Relaxed point defects in HoZnPO (R-3m)

Each is one defect in a periodic cell, named by the atoms that it adds and removes. Nearby atoms may have rearranged, and its site needn't be the most stable one. Unless it was free, the lattice is the bulk crystal's, which may come from another functional.

One interstitial H atom (HHo14O14P14Zn14, charge +1), loosely relaxed in r2SCAN:
57
Lattice="-9.6367 -3.3382 0 -7.7093 6.6765 0 -1.9273 -1.1127 -10.039" pbc="T T T"
O -9.672 -3.351 -9.197
O -15.407 -0.013 -9.227
O -11.559 0.018 -9.226
O -7.716 0.001 -9.217
O -3.824 -0.019 -9.198
O -13.515 3.334 -9.225
O -9.637 3.38 -9.196
Ho -11.564 -2.152 -8.684
Ho -7.734 -2.224 -8.654
Ho -17.281 1.078 -8.684
Ho -13.492 1.105 -8.665
Ho -9.629 1.127 -8.654
Ho -5.778 1.093 -8.654
Ho -11.628 4.414 -8.702
H -9.638 5.573 -7.934
P -13.488 -1.117 -6.692
P -9.643 -1.11 -6.69
P -5.786 -1.126 -6.7
P -15.421 2.218 -6.689
P -11.572 2.222 -6.697
P -7.698 2.221 -6.698
P -9.635 5.553 -6.493
Zn -9.597 -3.308 -5.894
Zn -11.565 0.004 -5.924
Zn -7.706 0.002 -5.932
Zn -3.897 0.022 -5.896
Zn -13.497 3.339 -5.927
Zn -9.633 3.28 -5.905
Zn -5.774 3.341 -5.924
Zn -5.809 -1.13 -4.152
Zn -11.601 2.234 -4.15
Zn -7.688 2.223 -4.152
Zn -13.484 -1.085 -4.146
Zn -9.644 -1.084 -4.145
Zn -15.423 2.205 -4.142
Zn -9.647 5.571 -3.679
P -9.615 -3.309 -3.385
P -11.562 0.016 -3.381
P -7.712 0.011 -3.387
P -3.894 0.026 -3.398
P -13.512 3.343 -3.381
P -9.64 3.315 -3.407
P -5.782 3.34 -3.376
Ho -7.717 -2.219 -1.393
Ho -13.478 1.102 -1.418
Ho -9.63 1.135 -1.415
Ho -5.788 1.116 -1.396
Ho -1.924 1.145 -1.379
Ho -11.617 4.432 -1.402
Ho -7.676 4.445 -1.379
O -9.64 -1.087 -0.851
O -15.399 2.215 -0.85
O -11.563 2.226 -0.855
O -9.657 5.547 -0.884
O -5.804 -1.12 -0.843
O -7.704 2.247 -0.841
O -3.841 2.209 -0.841

One interstitial H atom (HHo14O14P14Zn14, atomic moments summing to 0.6 μB), loosely relaxed in r2SCAN:
57
Lattice="-9.6367 -3.3382 0 -7.7093 6.6765 0 -1.9273 -1.1127 -10.039" pbc="T T T"
O -9.558 -3.285 -9.195
O -15.43 0.022 -9.206
O -11.581 -0.016 -9.206
O -7.716 0.001 -9.205
O -3.936 0.051 -9.197
O -13.464 3.34 -9.205
O -9.641 3.251 -9.194
Ho -11.567 -2.269 -8.66
Ho -7.672 -2.219 -8.658
Ho -17.383 1.138 -8.657
Ho -13.495 1.11 -8.659
Ho -9.649 1.075 -8.658
Ho -5.814 1.138 -8.658
Ho -11.524 4.471 -8.661
H -9.665 5.553 -8.421
P -13.49 -1.114 -6.669
P -9.637 -1.118 -6.666
P -5.781 -1.122 -6.669
P -15.414 2.218 -6.671
P -11.568 2.218 -6.669
P -7.713 2.22 -6.666
P -9.636 5.558 -6.54
Zn -9.605 -3.326 -5.905
Zn -11.562 -0.001 -5.912
Zn -7.705 -0.002 -5.911
Zn -3.877 0.016 -5.91
Zn -13.492 3.339 -5.912
Zn -9.639 3.306 -5.911
Zn -5.783 3.341 -5.912
Zn -13.497 -1.093 -4.129
Zn -9.643 -1.103 -4.128
Zn -5.794 -1.123 -4.128
Zn -15.421 2.222 -4.129
Zn -11.581 2.228 -4.128
Zn -7.706 2.225 -4.128
Zn -9.64 5.574 -3.974
P -9.625 -3.322 -3.363
P -11.566 0.011 -3.361
P -7.713 0.006 -3.368
P -3.874 0.021 -3.373
P -13.499 3.344 -3.359
P -9.64 3.332 -3.369
P -5.789 3.348 -3.363
Ho -7.694 -2.207 -1.372
Ho -13.502 1.125 -1.385
Ho -9.646 1.103 -1.384
Ho -5.79 1.122 -1.391
Ho -1.945 1.132 -1.37
Ho -7.699 4.434 -1.369
Ho -11.562 4.453 -1.381
O -9.64 -1.132 -0.834
O -5.748 -1.099 -0.85
O -15.437 2.24 -0.832
O -11.565 2.23 -0.841
O -7.724 2.197 -0.849
O -3.883 2.244 -0.848
O -9.619 5.571 -0.84
